Relaxed crystal structures

TeO2 (Pbcn), relaxed in r2SCAN+D4:
{"group": "Pbcn", "cell": {"a": 4.778, "b": 8.732, "c": 4.891}, "sites": [["Te", "4c", 0, 0.1773, 0.25], ["O", "8d", 0.2086, 0.3269, 0.0642]]}

TeO2 (I-42d), relaxed in optB86b-vdW:
{"group": "I-42d", "cell": {"a": 6.905, "c": 7.314}, "sites": [["Te", "8d", 0.2493, 0.25, 0.125], ["O", "16e", 0.4391, 0.2818, 0.3178]]}

TeO2 (P21/c), relaxed in r2SCAN+D4:
{"group": "P2_1/c", "cell": {"a": 6.228, "b": 4.846, "c": 5.429, "beta": 104.41}, "sites": [["Te", "2a", 0, 0, 0], ["Te", "2d", 0.5, 0.5, 0], ["O", "4e", 0.0792, 0.674, 0.211], ["O", "4e", 0.3097, 0.1306, 0.1197]]}

TeO2 (P21/c), relaxed in r2SCAN+D4:
{"group": "P2_1/n", "cell": {"a": 8.652, "b": 5.192, "c": 4.459, "beta": 108.71}, "sites": [["Te", "4e", 0.0822, 0.2478, 0.4185], ["O", "4e", 0.9553, 0.9178, 0.2267], ["O", "4e", 0.8766, 0.428, 0.2757]]}

TeO2 (P21/m), relaxed in r2SCAN+D4:
{"group": "P2_1/m", "cell": {"a": 5.366, "b": 4.004, "c": 4.791, "beta": 113.67}, "sites": [["Te", "2e", 0.2197, 0.25, 0.8797], ["O", "2e", 1.1704, 0.25, 0.2356], ["O", "2e", 0.6283, 0.25, 0.055]]}
